Relaxed surfaces of Sr8NaLi2Cu2Si4Cl5 (R-3m)

Miller indices refer to the conventional cell with roughly a = 4.4 Å, c = 101.7 Å. A slab's termination, or an adsorbate's site, needn't be the most stable one. Unless it was free, the lattice is the bulk crystal's, which may come from another functional.

A (01-18) slab (15 Cl, 6 Cu, 6 Li, 3 Na, 12 Si and 24 Sr atoms), relaxed in r2SCAN+rVV10 with the first 32 atoms held:
66
Lattice="4.3843 0 0 0 35.2959 0 0 0 29.3267" pbc="T T F"
Li 0 30.283 12.134
Si 0 22.156 12.343
Cl 2.192 18.095 12.448
Sr 0 4.93 12.469
Si 0 14.023 12.55
Si 2.192 2.757 13.14
Sr 2.192 11.849 13.22
Cl 0 33.981 13.242
Si 2.192 29.92 13.347
Li 2.192 21.792 13.555
Cl 0 9.578 13.861
Sr 0 27.732 14.012
Sr 0 19.604 14.221
Sr 2.192 15.469 14.304
Cu 0 2.394 14.352
Na 2.192 7.845 14.663
Cl 2.192 25.493 14.663
Sr 2.192 0.221 15.023
Cu 0 13.297 14.975
Sr 0 31.382 15.106
Sr 0 23.255 15.314
Cl 0 6.113 15.466
Li 2.192 29.194 15.772
Si 2.192 21.067 15.98
Sr 2.192 3.841 16.107
Cl 0 17.005 16.085
Si 2.192 12.933 16.187
Si 0 1.668 16.777
Sr 0 10.76 16.857
Cl 2.192 32.892 16.879
Si 0 28.83 16.984
Li 0 20.703 17.192
Sr 0 33.587 7.897
Li 2.192 30.967 8.117
Cu 0 15.225 8.245
Si 2.192 14.983 9.064
Si 0 30.99 9.513
Sr 0 12.74 9.689
Cl 2.192 35.087 9.88
Sr 2.192 28.737 10.402
Cl 2.192 10.441 10.479
Sr 0 16.697 10.764
Cl 0 26.558 11.062
Na 0 8.839 11.243
Sr 2.192 32.404 11.324
Cu 2.192 14.357 11.37
Sr 0 1.179 11.518
Sr 2.192 24.197 11.567
Cl 2.192 7.027 11.995
Cl 2.192 8.663 17.331
Sr 0 14.511 17.808
Sr 2.192 26.789 17.76
Cu 2.192 1.333 17.957
Sr 2.192 18.583 18.002
Na 0 6.851 18.083
Cl 0 24.428 18.264
Sr 0 34.29 18.563
Cl 2.192 5.249 18.847
Sr 2.192 22.249 18.924
Cl 2.192 15.899 19.446
Sr 0 2.95 19.638
Si 0 19.996 19.814
Si 2.192 0.708 20.263
Cu 0 0.465 21.082
Li 2.192 20.019 21.209
Sr 0 17.399 21.43

A (1 0 -1 22) slab (20 Cl, 8 Cu, 8 Li, 4 Na, 16 Si and 32 Sr atoms), relaxed in r2SCAN+rVV10:
88
Lattice="4.3843 0 0 0 43.8016 0 0 0 27.0982" pbc="T T F"
Sr 0 33.538 7.436
Si 2.192 35.633 7.486
Sr 2.192 23.732 7.868
Cu 0 26.046 8.07
Cl 2.192 31.191 8.087
Li 0 36.618 8.214
Sr 0 28.987 8.447
Sr 2.192 38.851 8.368
Si 2.192 26.646 8.733
Cl 0 17.758 8.923
Li 0 3.589 9.005
Cl 2.192 41.927 9.434
Na 0 20.293 9.45
Sr 2.192 1.038 9.849
Sr 0 11.198 10.095
Si 2.192 13.336 10.115
Cl 2.192 8.867 10.208
Si 2.192 4.108 10.288
Sr 0 6.532 10.289
Sr 2.192 16.428 10.293
Cl 0 22.916 10.451
Si 0 38.129 10.454
Cu 2.192 28.179 10.633
Sr 2.192 35.761 10.555
Cu 0 14.097 10.827
Cl 0 33.471 10.896
Sr 0 25.864 11.007
Sr 2.192 31.255 11.24
Cl 2.192 19.784 11.358
Sr 0 41.184 11.41
Li 2.192 38.87 11.547
Si 0 28.959 11.59
Cl 0 0.388 12.249
Na 2.192 22.402 12.156
Li 2.192 5.728 12.428
Sr 0 3.443 12.512
Si 0 15.644 12.727
Sr 2.192 13.35 13.11
Cl 2.192 25.072 13.079
Sr 0 18.736 13.276
Si 0 6.518 13.434
Sr 2.192 8.824 13.386
Cl 0 11.056 13.362
Cu 0 30.487 13.498
Cu 2.192 16.44 13.6
Cl 2.192 35.871 13.737
Sr 0 38.103 13.712
Si 2.192 40.409 13.664
Sr 2.192 28.191 13.822
Cl 0 21.855 14.019
Sr 0 33.577 13.988
Si 2.192 31.283 14.371
Sr 2.192 43.484 14.586
Li 0 41.199 14.67
Cl 2.192 2.737 14.849
Na 0 24.525 14.943
Si 2.192 17.968 15.508
Li 0 8.057 15.551
Sr 2.192 5.743 15.689
Cl 0 27.143 15.741
Sr 0 15.672 15.859
Sr 2.192 21.063 16.091
Cl 2.192 13.456 16.202
Cu 2.192 32.829 16.271
Sr 0 11.166 16.543
Cu 0 18.748 16.465
Si 2.192 8.798 16.644
Cl 2.192 24.011 16.647
Sr 0 30.499 16.805
Sr 2.192 40.395 16.809
Si 0 42.819 16.81
Cl 0 38.06 16.89
Si 0 33.591 16.983
Sr 2.192 35.729 17.003
Sr 0 2.087 17.249
Na 2.192 26.634 17.648
Cl 0 5 17.665
Li 2.192 43.338 18.093
Cl 2.192 29.169 18.176
Si 0 20.281 18.365
Sr 0 8.075 18.731
Sr 2.192 17.94 18.651
Li 2.192 10.309 18.884
Cl 0 15.736 19.012
Cu 2.192 20.881 19.028
Sr 0 23.195 19.23
Si 0 11.294 19.612
Sr 2.192 13.389 19.662

A (1 0 -1 22) slab (30 Cl, 12 Cu, 12 Li, 6 Na, 24 Si and 48 Sr atoms), relaxed in r2SCAN+rVV10:
132
Lattice="4.3843 0 0 0 43.8016 0 0 0 32.9602" pbc="T T F"
Sr 0 33.246 7.02
Si 2.192 35.288 7.241
Sr 2.192 38.458 7.838
Sr 2.192 23.588 7.9
Cl 2.192 30.979 7.934
Li 0 36.264 7.965
Cu 0 25.879 8.115
Sr 0 28.827 8.374
Si 2.192 26.508 8.753
Li 0 3.872 9.028
Cl 2.192 42.218 9.054
Cl 0 17.852 9.159
Sr 2.192 1.269 9.622
Na 0 20.373 9.718
Si 0 38.033 10
Si 2.192 4.297 10.347
Sr 0 11.364 10.277
Si 2.192 13.482 10.343
Sr 2.192 35.636 10.309
Cl 2.192 9.013 10.399
Sr 0 6.705 10.456
Sr 2.192 16.572 10.562
Cu 2.192 28.131 10.574
Cl 0 22.905 10.819
Sr 0 41.193 10.84
Cl 0 33.481 10.999
Li 2.192 38.867 11.023
Cu 0 14.245 11.077
Sr 0 25.831 11.053
Sr 2.192 31.246 11.136
Si 0 28.948 11.504
Cl 2.192 19.85 11.649
Cl 0 0.507 11.852
Sr 0 3.533 12.531
Na 2.192 22.468 12.472
Li 2.192 5.814 12.571
Si 0 15.77 12.996
Si 2.192 40.444 13.108
Sr 0 38.176 13.242
Sr 2.192 13.482 13.335
Cl 2.192 25.189 13.317
Cu 0 30.523 13.366
Sr 2.192 8.925 13.54
Cl 0 11.158 13.525
Si 0 6.581 13.609
Sr 0 18.868 13.569
Cl 2.192 35.871 13.649
Sr 2.192 28.266 13.693
Cu 2.192 16.564 13.871
Sr 0 33.587 14.027
Sr 2.192 43.543 14.028
Li 0 41.26 14.108
Si 2.192 31.316 14.319
Cl 0 22.034 14.402
Cl 2.192 2.821 14.867
Na 0 24.726 15.17
Li 0 8.149 15.706
Sr 2.192 5.85 15.819
Si 2.192 18.108 15.782
Cl 0 27.449 15.915
Sr 0 15.835 16.112
Cu 2.192 32.861 16.223
Si 0 42.837 16.204
Sr 2.192 40.529 16.298
Cl 2.192 13.548 16.485
Sr 2.192 21.177 16.47
Sr 0 30.577 16.491
Cl 0 38.206 16.476
Sr 0 11.226 16.662
Cu 0 18.893 16.737
Si 2.192 8.917 16.756
Sr 2.192 35.92 16.849
Cl 2.192 24.305 17.045
Sr 0 2.102 17.141
Si 0 33.647 17.178
Li 2.192 43.605 17.254
Na 2.192 27.028 17.79
Cl 0 5.132 18.094
Si 0 20.438 18.641
Cl 2.192 29.72 18.558
Sr 0 8.211 18.932
Li 2.192 10.494 18.853
Sr 2.192 18.168 18.933
Cu 0 35.19 19.089
Cl 0 15.884 19.311
Sr 0 23.488 19.268
Si 2.192 1.372 19.351
Sr 2.192 32.886 19.391
Cl 2.192 40.596 19.435
Sr 0 42.829 19.421
Cu 2.192 21.231 19.594
Cl 0 26.566 19.643
Sr 0 38.273 19.625
Sr 2.192 13.578 19.718
Si 0 11.31 19.852
Si 2.192 35.985 19.964
Li 0 2.138 20.39
Sr 2.192 4.419 20.429
Na 0 29.286 20.489
Cl 2.192 7.446 21.108
Cl 0 31.905 21.311
Si 2.192 22.806 21.456
Sr 0 20.509 21.824
Li 0 12.887 21.937
Sr 2.192 25.923 21.908
Cu 2.192 37.51 21.883
Cl 2.192 18.273 21.961
Sr 2.192 10.561 22.12
Cl 2.192 28.85 22.141
Cu 0 23.623 22.386
Sr 0 35.182 22.399
Sr 2.192 1.247 22.505
Si 0 3.655 22.613
Si 0 38.272 22.617
Cl 0 42.741 22.562
Sr 0 16.119 22.651
Sr 2.192 40.39 22.683
Si 2.192 13.722 22.96
Na 2.192 31.381 23.242
Sr 0 6.684 23.338
Cl 2.192 33.902 23.801
Li 2.192 4.081 23.933
Cl 0 9.536 23.906
Si 0 25.247 24.207
Sr 2.192 22.927 24.586
Cu 2.192 25.876 24.846
Li 2.192 15.49 24.995
Cl 0 20.776 25.027
Sr 0 13.296 25.122
Sr 0 28.166 25.061
Si 0 16.466 25.719
Sr 2.192 18.508 25.94
